Relaxed structures from a DFT study of these cases:
- an O vacancy with added F near the interface of amorphous HfO2 on monolayer WSe2
- an O vacancy near the interface of amorphous HfO2 on monolayer WSe2

They can include metastable forms and reference structures, such as a clean host or a free molecule. Learned potentials proposed many of the starting structures, and made any amorphous part.

A periodic cell (FH8Hf50O103Se32W16, charge +1), relaxed in r2SCAN+rVV10:
210
Lattice="13.1978 0 0 0 11.4296 0 0 0 20.1295" pbc="T T T"
Se 8.642 0.657 1.548
Se 6.958 3.509 1.532
Se 10.302 3.506 1.548
Se 8.628 6.398 1.529
Se 1.996 0.642 1.614
Se 5.297 0.679 1.601
Se 11.933 0.659 1.586
Se 0.361 3.51 1.575
Se 3.628 3.483 1.594
Se 1.998 6.384 1.593
Se 5.27 6.378 1.552
Se 11.937 6.369 1.569
Se 0.366 9.233 1.589
Se 10.294 9.245 1.567
Se 3.627 9.276 1.609
Se 6.989 9.263 1.56
W 5.315 2.592 3.241
W 8.634 2.569 3.197
W 11.914 2.562 3.249
W 0.351 5.414 3.247
W 3.638 5.409 3.228
W 6.969 5.429 3.177
W 10.274 5.418 3.204
W 5.309 8.308 3.202
W 8.631 8.296 3.213
W 11.918 8.269 3.244
W 10.277 11.143 3.243
W 6.989 11.16 3.229
W 1.987 2.549 3.266
W 2.01 8.288 3.266
W 0.358 11.126 3.28
W 3.656 11.149 3.287
Se 7.007 3.542 4.849
Se 5.316 6.383 4.824
Se 8.612 6.373 4.846
Se 5.355 0.699 4.928
Se 8.63 0.685 4.895
Se 11.904 0.666 4.931
Se 0.341 3.524 4.927
Se 3.633 3.518 4.899
Se 10.252 3.531 4.888
Se 1.994 6.367 4.9
Se 11.894 6.364 4.911
Se 0.354 9.215 4.937
Se 3.682 9.224 4.925
Se 6.971 9.239 4.876
Se 10.265 9.231 4.907
Se 2.002 0.654 4.953
H 5.846 6.664 7.032
H 2.862 5.766 7.099
O 5.327 3.48 7.207
H 8.48 7.059 7.296
H 0.378 0.379 7.511
O 3.537 6.112 7.7
O 0.138 10.888 7.712
O 0.973 2.12 7.756
O 11.003 2.473 7.875
O 6.153 6.309 7.882
Hf 5.829 1.76 7.954
O 8.399 7.736 7.984
O 4 0.986 8.216
O 2.838 9.42 8.184
F 7.971 1.363 8.261
O 13.114 5.066 8.493
O 1.057 7.694 8.545
Hf 12.723 3.191 8.603
Hf 4.984 4.74 8.725
O 11.949 8.662 8.906
O 6.073 11.229 8.88
O 10.695 6.405 9.011
Hf 2.389 1.911 9.097
Hf 3.007 7.555 9.102
Hf 0.671 9.679 9.104
O 3.186 3.82 9.175
Hf 10.023 8.265 9.284
O 5.061 8.6 9.297
Hf 4.107 10.497 9.265
Hf 10.051 2.046 9.488
Hf 6.837 7.475 9.467
O 5.857 2.874 9.596
O 8.804 3.744 9.569
Hf 12.746 6.72 9.551
O 9.863 11.263 9.739
O 8.123 9.204 9.842
O 2.12 11.414 9.787
Hf 7.79 11.199 9.904
O 0.843 2.924 10.232
O 6.519 5.428 10.176
O 4.176 6.159 10.168
O 11.817 1.311 10.327
O 11.305 3.616 10.351
Hf 9.919 5.198 10.575
O 1.694 6.248 10.599
O 2.274 9.048 10.617
O 8.789 7.026 10.697
O 8.335 1.5 10.923
O 13.085 10.561 10.931
Hf 7.283 3.373 10.973
Hf 2.339 4.36 11.022
O 3.192 2.109 11.117
O 13.138 8.009 11.194
O 10.492 8.974 11.2
O 4.299 10.774 11.331
O 11.571 6.067 11.38
Hf 11.193 11.064 11.381
O 6.398 7.847 11.561
O 7.071 10.513 11.666
Hf 12.665 2.625 11.845
Hf 1.736 10.992 11.829
Hf 5.242 6.077 11.9
O 8.84 4.353 12.084
Hf 1.735 7.738 12.131
Hf 8.456 8.724 12.068
O 6.306 1.905 12.257
Hf 4.402 1.296 12.425
O 0.873 4.226 12.396
O 3.755 4.717 12.364
O 6.316 4.436 12.519
O 3.833 7.816 12.45
Hf 5.27 9.365 12.603
O 0.78 1.232 12.662
Hf 11.707 7.641 12.66
O 11.26 1.216 12.758
O 9.359 10.665 12.866
Hf 7.634 0.515 13.147
O 1.377 9.497 13.162
O 2.972 0.161 13.36
O 11.788 3.698 13.354
O 9.742 8.027 13.482
O 0.445 7.09 13.599
O 11.9 9.54 13.634
O 5.609 11.297 13.613
O 8.567 2.242 13.738
O 7.141 8.933 13.687
Hf 7.847 4.22 13.913
O 3.698 2.489 13.972
O 7.975 6.22 14.087
O 5.228 6.312 14.06
Hf 0.04 5.047 14.154
O 11.445 6.185 14.152
Hf 10.532 2.399 14.262
Hf 4.287 4.364 14.433
Hf 1.891 1.528 14.478
O 2.673 5.596 14.589
O 4.789 9.003 14.622
O 0.694 3.118 14.843
Hf 10.227 10.044 14.789
Hf 0.339 9.41 15.048
O 6.247 3.868 15.067
O 9.597 4.244 15.125
Hf 6.637 7.537 15.091
O 7.699 11.346 15.104
Hf 9.749 6.482 15.155
O 10.201 0.658 15.305
Hf 3.487 7.288 15.271
O 1.23 11.236 15.444
Hf 5.617 10.731 15.564
O 2.042 8.588 15.783
O 10.166 8.346 15.92
O 11.933 10.325 16.001
O 11.505 2.592 16.106
O 13.155 5.184 16.166
O 7.953 6.838 16.435
O 5.19 7.101 16.409
O 2.3 2.073 16.48
O 4.227 3.983 16.521
O 6.07 1.126 16.637
O 6.675 9.345 16.585
O 12.867 8.02 16.842
O 4.008 11.063 16.811
Hf 8.311 0.768 16.941
O 8.135 2.849 16.863
Hf 0.243 3.211 16.909
Hf 11.402 0.571 17.144
Hf 6.202 3.393 17.069
O 10.211 5.823 17.08
O 2.945 6.583 17.086
O 9.618 10.589 17.144
Hf 10.094 3.716 17.267
Hf 1.95 0.143 17.419
O 0.089 1.183 17.601
Hf 1.673 8.007 17.843
Hf 10.812 8.89 17.788
Hf 12.37 6.113 17.919
O 9.966 1.674 17.999
O 6.451 5.136 18.039
Hf 3.22 3.117 18.088
O 11.9 4.087 18.175
Hf 4.736 6.479 18.237
Hf 8.167 6.429 18.325
O 1.383 9.95 18.324
Hf 5.086 0.5 18.424
O 1.423 3.766 18.374
O 7.318 0.048 18.541
Hf 7.085 9.426 18.549
O 8.869 8.366 18.588
O 5.236 2.578 18.654
O 11.741 10.532 18.694
O 3.121 1.127 18.792
O 9.004 4.569 18.922
O 0.799 6.613 18.89
O 11.256 7.392 18.939
O 6.461 7.493 18.906
O 3.601 8.087 18.928
H 12.683 10.411 18.924
O 3.63 4.969 19.142
H 2.709 5.284 19.243
H 4.103 8.919 19.154
O 5.262 10.086 19.154
H 8.484 3.984 19.49

A periodic cell (FH8Hf50O103Se32W16, charge +1), relaxed in r2SCAN+rVV10:
210
Lattice="13.1978 0 0 0 11.4296 0 0 0 20.1295" pbc="T T T"
Se 8.64 0.556 1.529
Se 6.959 3.414 1.519
Se 10.296 3.409 1.534
Se 5.274 6.281 1.541
Se 8.624 6.3 1.517
Se 6.987 9.163 1.548
Se 1.991 0.542 1.594
Se 5.298 0.585 1.581
Se 11.928 0.561 1.569
Se 0.353 3.415 1.558
Se 3.624 3.389 1.571
Se 1.999 6.289 1.593
Se 11.938 6.263 1.572
Se 0.364 9.134 1.579
Se 10.293 9.144 1.556
Se 3.625 9.177 1.598
W 1.981 2.451 3.241
W 5.31 2.495 3.22
W 8.632 2.464 3.181
W 11.908 2.464 3.233
W 0.351 5.311 3.241
W 3.641 5.31 3.215
W 6.969 5.331 3.169
W 10.267 5.318 3.196
W 5.308 8.209 3.19
W 8.63 8.196 3.202
W 11.916 8.172 3.235
W 10.272 11.043 3.226
W 6.989 11.064 3.212
W 2.008 8.195 3.258
W 0.353 11.031 3.264
W 3.655 11.055 3.267
Se 7.006 3.436 4.832
Se 5.314 6.283 4.812
Se 8.608 6.277 4.842
Se 1.999 0.561 4.931
Se 5.352 0.604 4.907
Se 8.631 0.58 4.879
Se 11.895 0.568 4.914
Se 0.337 3.419 4.91
Se 3.625 3.414 4.875
Se 10.246 3.426 4.875
Se 1.995 6.269 4.885
Se 11.89 6.264 4.901
Se 0.349 9.125 4.928
Se 3.684 9.132 4.911
Se 6.971 9.144 4.864
Se 10.262 9.133 4.897
H 2.829 5.893 7.006
H 5.748 6.761 7.014
O 5.277 3.548 7.168
H 0.45 0.538 7.405
H 8.45 6.93 7.402
O 0.192 11.05 7.594
O 3.416 6.141 7.737
O 1.033 2.26 7.776
F 7.907 1.562 7.886
Hf 5.852 1.832 7.909
O 11.131 2.506 7.888
O 6.045 6.378 7.852
O 8.329 7.635 8.05
O 2.847 9.476 8.122
O 4.022 1.022 8.158
O 9.25 10.437 8.286
O 0.985 7.84 8.523
Hf 12.787 3.313 8.638
O 13.002 5.212 8.625
Hf 4.931 4.791 8.677
O 6.119 11.267 8.82
O 11.952 8.915 8.873
Hf 9.94 8.729 9.014
Hf 0.671 9.863 9.019
Hf 2.461 1.964 9.082
O 10.61 6.677 9.061
Hf 2.929 7.646 9.077
Hf 4.156 10.535 9.201
O 3.204 3.845 9.263
O 4.988 8.599 9.258
Hf 9.98 2.213 9.421
O 8.882 3.97 9.495
Hf 6.765 7.49 9.473
O 2.144 0.013 9.639
O 5.792 2.95 9.551
Hf 12.604 6.959 9.55
Hf 7.95 11.14 9.61
O 7.976 9.084 9.95
O 6.413 5.457 10.121
O 4.004 6.139 10.22
O 10.291 0.367 10.265
O 0.926 3.017 10.29
O 8.155 1.625 10.413
O 11.501 3.118 10.418
Hf 9.785 5.489 10.563
O 1.572 6.456 10.604
O 2.231 9.165 10.573
Hf 7.282 3.428 10.859
O 13.132 10.937 10.859
Hf 2.323 4.633 10.958
O 8.541 6.936 10.955
O 3.191 1.783 11.109
O 10.334 9.067 11.105
O 12.972 8.183 11.235
O 4.348 10.742 11.291
O 11.527 6.06 11.388
O 6.194 7.874 11.568
O 7.301 10.599 11.617
Hf 11.278 10.916 11.703
Hf 1.882 11.257 11.706
Hf 5.197 6.049 11.892
Hf 12.862 2.818 12.008
O 8.878 4.269 12.026
Hf 8.401 8.756 12.046
Hf 1.643 7.944 12.092
O 6.454 1.935 12.262
Hf 4.544 1.293 12.437
O 0.915 4.451 12.425
O 3.722 4.678 12.367
O 6.338 4.467 12.451
O 3.67 7.861 12.562
Hf 5.173 9.341 12.624
O 11.455 1.319 12.697
O 0.937 1.396 12.728
Hf 11.647 7.617 12.723
O 1.349 9.759 13.038
O 9.435 10.68 13.02
Hf 7.699 0.454 13.176
O 3.095 0.182 13.372
O 11.951 3.759 13.524
O 9.739 8.016 13.505
O 11.853 9.625 13.503
O 5.677 11.272 13.594
O 8.675 2.176 13.694
O 0.432 7.342 13.677
O 7.076 8.903 13.679
Hf 7.87 4.14 13.831
O 3.83 2.501 13.97
O 5.18 6.295 14.022
O 7.981 6.138 14.102
O 11.529 6.202 14.223
Hf 10.62 2.398 14.255
Hf 0.222 5.172 14.309
Hf 2.038 1.563 14.515
Hf 4.263 4.395 14.47
O 2.564 5.618 14.576
O 4.72 9.019 14.649
Hf 0.424 9.544 14.835
O 0.883 3.216 14.907
Hf 10.207 10.011 14.892
O 6.244 3.842 15.015
O 9.626 4.187 15.086
Hf 6.641 7.48 15.08
O 7.755 11.257 15.136
Hf 9.764 6.414 15.173
Hf 3.42 7.328 15.236
O 10.274 0.654 15.299
O 1.335 11.276 15.42
Hf 5.651 10.689 15.563
O 1.907 8.567 15.774
O 12.039 10.304 15.9
O 10.241 8.261 15.962
O 11.574 2.56 16.111
O 13.178 5.195 16.303
O 5.147 7.044 16.343
O 7.972 6.835 16.427
O 2.396 2.042 16.522
O 4.233 4.015 16.538
O 6.104 1.083 16.621
O 6.654 9.27 16.577
O 8.163 2.784 16.844
O 4.046 11.026 16.816
Hf 8.36 0.709 16.95
Hf 0.277 3.187 16.947
Hf 6.23 3.35 17.016
O 2.892 6.597 17.046
Hf 11.468 0.501 17.119
O 10.182 5.732 17.092
O 9.712 10.509 17.066
O 12.735 7.906 17.166
Hf 10.114 3.642 17.27
Hf 2.001 0.097 17.433
O 0.146 1.132 17.586
Hf 1.592 7.949 17.872
Hf 10.841 8.749 17.861
O 10.01 1.587 17.981
O 6.481 5.093 17.976
Hf 3.256 3.082 18.128
Hf 12.352 6.023 18.13
O 11.896 3.98 18.227
Hf 4.721 6.429 18.181
Hf 8.196 6.366 18.316
O 1.413 9.907 18.337
Hf 5.121 0.462 18.424
O 1.442 3.682 18.438
O 7.358 11.389 18.514
O 5.275 2.548 18.623
O 8.837 8.331 18.587
Hf 7.045 9.339 18.555
O 11.79 10.438 18.653
O 3.165 1.079 18.815
O 8.999 4.483 18.917
O 6.438 7.411 18.881
O 3.588 8.017 18.908
H 12.737 10.322 18.873
O 0.835 6.531 19.006
O 3.627 4.956 19.135
O 11.075 7.207 19.067
H 4.066 8.846 19.166
O 5.254 10.052 19.164
H 2.708 5.272 19.27
H 8.472 3.906 19.487

A periodic cell (FH8Hf50O103Se32W16, charge +1), relaxed in HSE06+D3(BJ):
210
Lattice="13.1978 0 0 0 11.4296 0 0 0 20.1295" pbc="T T T"
Se 6.977 3.528 1.543
Se 8.646 6.413 1.542
Se 2.019 0.661 1.616
Se 5.315 0.697 1.611
Se 8.66 0.676 1.552
Se 11.953 0.676 1.586
Se 0.383 3.529 1.578
Se 3.651 3.506 1.602
Se 10.321 3.525 1.554
Se 2.019 6.402 1.6
Se 5.29 6.395 1.567
Se 11.956 6.388 1.574
Se 0.39 9.25 1.595
Se 3.647 9.292 1.616
Se 7.006 9.278 1.571
Se 10.312 9.262 1.572
W 5.334 2.611 3.234
W 8.652 2.587 3.19
W 11.934 2.58 3.236
W 0.372 5.433 3.238
W 3.658 5.428 3.225
W 6.989 5.445 3.176
W 10.294 5.437 3.197
W 5.328 8.326 3.199
W 8.65 8.312 3.206
W 11.938 8.288 3.234
W 7.01 11.178 3.22
W 10.296 11.161 3.229
W 2.01 2.568 3.254
W 2.031 8.304 3.259
W 0.379 11.146 3.266
W 3.675 11.166 3.278
Se 7.025 3.558 4.833
Se 5.337 6.404 4.809
Se 8.634 6.39 4.829
Se 2.019 0.674 4.926
Se 5.373 0.716 4.9
Se 8.651 0.702 4.87
Se 11.924 0.683 4.902
Se 0.363 3.541 4.899
Se 3.653 3.535 4.877
Se 10.274 3.547 4.864
Se 2.013 6.383 4.881
Se 11.915 6.382 4.887
Se 0.373 9.235 4.912
Se 3.701 9.243 4.905
Se 6.992 9.258 4.854
Se 10.286 9.25 4.881
H 5.888 6.586 7.012
H 2.876 5.784 7.087
O 5.313 3.487 7.209
H 8.42 7.064 7.31
H 0.36 0.359 7.516
O 3.532 6.113 7.708
O 0.121 10.875 7.72
O 0.97 2.137 7.758
Hf 5.813 1.764 7.941
O 10.995 2.465 7.871
O 6.176 6.262 7.876
O 8.34 7.743 7.99
O 3.976 0.998 8.208
F 7.951 1.35 8.226
O 2.788 9.434 8.204
O 13.078 5.065 8.494
Hf 12.705 3.192 8.595
O 1.039 7.676 8.574
Hf 4.98 4.733 8.739
O 11.907 8.637 8.896
O 6.048 11.262 8.885
O 10.638 6.396 8.981
Hf 2.379 1.927 9.098
Hf 3.012 7.569 9.09
Hf 0.65 9.657 9.103
O 3.172 3.855 9.214
O 5.058 8.67 9.225
Hf 9.964 8.251 9.283
Hf 4.085 10.521 9.26
Hf 10.021 2.039 9.469
Hf 12.679 6.723 9.52
Hf 6.753 7.476 9.468
O 5.841 2.861 9.585
O 8.779 3.721 9.566
O 9.827 11.251 9.729
O 2.11 0.009 9.817
O 8.082 9.195 9.845
Hf 7.761 11.193 9.904
O 4.365 6.337 10.095
O 0.805 2.898 10.231
O 6.533 5.364 10.21
O 11.764 1.295 10.338
O 11.274 3.603 10.339
Hf 9.877 5.189 10.548
O 1.845 6.231 10.617
O 2.254 9.058 10.633
O 8.774 7.028 10.696
O 8.314 1.491 10.904
O 13.043 10.536 10.925
Hf 7.253 3.364 10.98
O 3.182 2.151 11.123
Hf 2.3 4.295 11.071
O 13.145 7.951 11.172
O 10.471 8.97 11.195
O 11.526 6.072 11.34
O 4.33 10.774 11.317
Hf 11.148 11.053 11.371
O 6.389 7.858 11.557
O 7.08 10.508 11.681
Hf 12.618 2.589 11.84
Hf 1.678 10.958 11.835
Hf 5.258 6.08 11.908
O 8.799 4.361 12.066
Hf 1.747 7.706 12.12
Hf 8.448 8.721 12.069
O 6.29 1.881 12.252
O 3.761 4.753 12.325
Hf 4.387 1.271 12.402
O 0.821 4.191 12.403
O 3.834 7.824 12.476
O 6.28 4.407 12.564
Hf 11.707 7.617 12.647
Hf 5.269 9.364 12.62
O 0.75 1.214 12.66
O 11.248 1.183 12.773
O 9.357 10.655 12.878
Hf 7.62 0.507 13.156
O 1.356 9.459 13.171
O 2.943 0.159 13.323
O 11.738 3.667 13.338
O 0.443 6.993 13.539
O 9.743 8.04 13.494
O 5.589 11.291 13.622
O 8.563 2.238 13.719
O 7.136 8.926 13.685
O 11.919 9.485 13.656
O 3.687 2.486 13.942
Hf 7.861 4.222 13.912
Hf 13.17 5.007 14.141
O 7.987 6.218 14.105
O 11.417 6.17 14.128
O 5.263 6.325 14.058
Hf 10.512 2.366 14.277
Hf 4.348 4.343 14.403
Hf 1.882 1.532 14.461
O 2.764 5.564 14.608
O 4.808 8.998 14.643
O 0.655 3.089 14.839
Hf 10.259 10.013 14.779
O 6.287 3.862 15.091
O 9.591 4.224 15.132
Hf 6.646 7.546 15.105
Hf 0.356 9.412 15.066
O 7.667 11.364 15.113
Hf 9.745 6.478 15.172
O 10.18 0.631 15.318
Hf 3.516 7.269 15.272
O 1.252 11.233 15.439
Hf 5.617 10.735 15.58
O 2.047 8.555 15.769
O 10.189 8.336 15.934
O 11.942 10.334 15.988
O 11.485 2.571 16.116
O 13.13 5.165 16.149
O 7.967 6.861 16.446
O 5.209 7.088 16.419
O 2.294 2.068 16.461
O 4.259 3.942 16.499
O 6.673 9.358 16.607
O 6.078 1.12 16.668
O 12.888 8.011 16.836
O 4.018 11.073 16.827
O 8.142 2.827 16.889
Hf 0.232 3.2 16.908
Hf 8.31 0.753 16.958
Hf 6.215 3.388 17.087
O 10.198 5.8 17.081
O 2.969 6.592 17.097
Hf 11.396 0.554 17.153
O 9.623 10.581 17.171
Hf 10.091 3.699 17.287
Hf 1.954 0.153 17.414
O 0.085 1.177 17.592
Hf 1.681 8.002 17.837
Hf 10.783 8.884 17.813
Hf 12.377 6.114 17.906
O 9.968 1.657 18.012
O 6.458 5.141 18.042
Hf 3.227 3.117 18.063
O 11.904 4.084 18.17
Hf 4.742 6.485 18.249
O 1.433 3.766 18.345
Hf 8.165 6.426 18.332
O 1.384 9.949 18.293
Hf 5.09 0.503 18.441
O 7.321 0.037 18.562
O 8.86 8.365 18.615
Hf 7.072 9.424 18.574
O 5.232 2.579 18.661
O 11.768 10.507 18.687
O 3.122 1.139 18.781
O 9 4.57 18.938
O 0.797 6.614 18.878
O 11.248 7.371 18.927
O 6.466 7.485 18.925
O 3.603 8.087 18.943
H 12.715 10.374 18.866
O 3.639 4.959 19.132
H 2.721 5.269 19.23
H 4.099 8.915 19.167
O 5.261 10.09 19.174
H 8.493 3.999 19.523

A periodic cell (FH8Hf50O103Se32W16, charge +1), relaxed in HSE06+D3(BJ):
210
Lattice="13.1978 0 0 0 11.4296 0 0 0 20.1295" pbc="T T T"
Se 8.688 0.533 1.474
Se 11.985 0.538 1.52
Se 5.337 0.56 1.525
Se 0.406 3.384 1.536
Se 3.668 3.364 1.548
Se 7.002 3.383 1.482
Se 10.344 3.375 1.506
Se 5.309 6.243 1.514
Se 11.993 6.218 1.547
Se 8.671 6.265 1.483
Se 0.416 9.097 1.546
Se 7.027 9.124 1.506
Se 10.344 9.101 1.506
Se 2.028 0.521 1.553
Se 2.048 6.246 1.579
Se 3.663 9.129 1.558
W 8.669 2.433 3.132
W 7.012 5.301 3.115
W 10.311 5.285 3.149
W 5.35 8.174 3.138
W 8.675 8.162 3.139
W 7.031 11.033 3.136
W 10.324 11.008 3.144
W 2.034 2.42 3.203
W 11.957 2.43 3.185
W 5.357 2.458 3.166
W 0.4 5.273 3.209
W 3.692 5.274 3.185
W 11.963 8.136 3.18
W 2.055 8.159 3.215
W 0.399 10.999 3.206
W 3.696 11.017 3.192
Se 5.378 0.545 4.803
Se 8.69 0.527 4.779
Se 11.934 0.526 4.837
Se 3.693 3.37 4.831
Se 7.035 3.418 4.771
Se 10.286 3.387 4.811
Se 2.047 6.235 4.836
Se 8.65 6.249 4.777
Se 11.932 6.234 4.841
Se 5.371 6.258 4.758
Se 3.733 9.109 4.842
Se 7.017 9.123 4.782
Se 10.305 9.108 4.813
Se 2.052 0.519 4.861
Se 0.386 3.376 4.857
Se 0.392 9.095 4.86
F 7.427 1.532 6.995
H 2.817 5.97 6.957
H 5.768 6.699 6.982
O 5.324 3.492 7.31
H 0.414 0.531 7.4
H 8.411 6.974 7.376
O 0.154 11.047 7.582
O 3.376 6.178 7.718
O 0.996 2.253 7.816
O 6.019 6.364 7.851
O 11.095 2.473 7.954
O 8.306 7.65 8.052
O 2.803 9.497 8.131
Hf 5.948 1.833 8.217
O 4.05 1.02 8.255
O 9.316 10.508 8.414
O 0.948 7.86 8.539
Hf 12.765 3.301 8.694
Hf 4.845 4.801 8.667
O 12.949 5.2 8.693
O 11.924 8.912 8.891
O 6.117 11.194 8.89
Hf 9.921 8.727 9.028
Hf 0.644 9.884 9.014
Hf 2.466 1.985 9.08
O 10.588 6.693 9.141
Hf 2.899 7.668 9.061
O 3.057 3.918 9.228
O 4.939 8.584 9.227
Hf 4.135 10.54 9.213
Hf 9.898 2.286 9.424
O 8.886 4.053 9.523
Hf 6.701 7.508 9.457
O 7.775 1.788 9.566
Hf 12.597 6.974 9.587
O 2.079 0.035 9.651
Hf 7.96 11.107 9.708
O 5.522 3.098 9.791
O 7.943 9.04 9.963
O 6.388 5.5 10.14
O 3.953 6.164 10.24
O 0.891 3.009 10.335
O 11.459 3.117 10.461
O 9.88 0.571 10.577
Hf 9.793 5.519 10.642
O 1.524 6.485 10.627
O 2.223 9.191 10.574
Hf 7.194 3.524 10.81
O 13.019 11.01 10.871
Hf 2.275 4.662 10.973
O 3.168 1.763 11.113
O 8.536 6.929 11.057
O 10.268 9.174 11.094
O 12.94 8.21 11.263
O 4.41 10.748 11.293
O 11.526 6.084 11.457
O 6.131 7.897 11.56
O 7.399 10.619 11.663
Hf 1.819 11.339 11.704
Hf 11.191 10.968 11.774
Hf 5.16 6.059 11.895
Hf 12.825 2.841 12.05
O 8.833 4.206 12.018
O 6.581 1.851 12.107
Hf 1.623 7.99 12.086
Hf 8.397 8.734 12.076
Hf 4.587 1.294 12.384
O 0.876 4.472 12.448
O 3.685 4.705 12.374
O 6.291 4.447 12.463
O 3.629 7.886 12.619
Hf 5.139 9.342 12.661
O 11.443 1.342 12.767
O 0.918 1.434 12.771
Hf 11.671 7.629 12.791
O 1.337 9.813 13.018
O 9.444 10.68 13.136
O 3.105 0.223 13.319
Hf 7.724 0.431 13.267
O 9.755 8.022 13.532
O 11.848 9.668 13.501
O 11.947 3.763 13.588
O 5.686 11.303 13.623
O 0.441 7.379 13.692
O 7.046 8.896 13.677
O 8.659 2.165 13.75
Hf 7.868 4.14 13.828
O 3.882 2.508 13.934
O 5.178 6.301 14.016
O 7.983 6.134 14.121
Hf 10.606 2.415 14.327
O 11.549 6.217 14.276
Hf 0.232 5.175 14.351
Hf 2.083 1.597 14.514
Hf 4.284 4.402 14.469
O 2.573 5.613 14.6
O 4.709 9.039 14.681
Hf 0.462 9.608 14.82
O 0.903 3.23 14.941
O 6.258 3.818 15.015
Hf 10.243 10.012 14.962
O 9.613 4.194 15.075
Hf 6.641 7.486 15.103
Hf 9.759 6.402 15.21
Hf 3.408 7.335 15.235
O 7.748 11.229 15.209
O 10.25 0.666 15.379
O 1.399 11.306 15.416
Hf 5.655 10.693 15.603
O 1.885 8.576 15.777
O 12.085 10.352 15.889
O 10.297 8.247 16.001
O 11.564 2.566 16.167
O 13.173 5.194 16.345
O 5.139 7.018 16.328
O 7.991 6.88 16.432
O 2.432 2.047 16.523
O 4.261 4.011 16.536
O 6.631 9.254 16.601
O 6.128 1.083 16.665
O 8.188 2.766 16.876
O 4.069 11.042 16.851
Hf 8.383 0.701 16.995
Hf 0.281 3.189 16.972
Hf 6.25 3.345 17.02
O 2.892 6.626 17.049
O 10.115 5.691 17.121
O 9.755 10.49 17.106
Hf 11.484 0.49 17.174
O 12.736 7.897 17.261
Hf 2.034 0.119 17.443
Hf 10.12 3.622 17.364
O 0.168 1.136 17.587
O 6.506 5.098 17.947
Hf 1.602 7.967 17.893
Hf 10.839 8.719 17.922
O 10.027 1.568 18.044
Hf 3.28 3.092 18.133
Hf 12.395 6.019 18.195
Hf 4.729 6.434 18.177
O 11.908 3.981 18.273
Hf 8.214 6.351 18.322
O 1.429 9.927 18.33
O 1.461 3.678 18.44
Hf 5.15 0.472 18.47
O 7.374 11.361 18.539
O 5.291 2.563 18.627
O 8.835 8.319 18.612
Hf 7.037 9.318 18.586
O 11.839 10.406 18.661
O 3.189 1.098 18.822
H 12.792 10.281 18.835
O 6.443 7.391 18.881
O 3.61 8.029 18.893
O 8.98 4.462 18.97
O 0.875 6.539 19.04
O 3.637 4.965 19.127
O 11.041 7.142 19.084
H 4.088 8.851 19.155
O 5.257 10.047 19.17
H 2.726 5.279 19.276
H 8.456 3.914 19.564
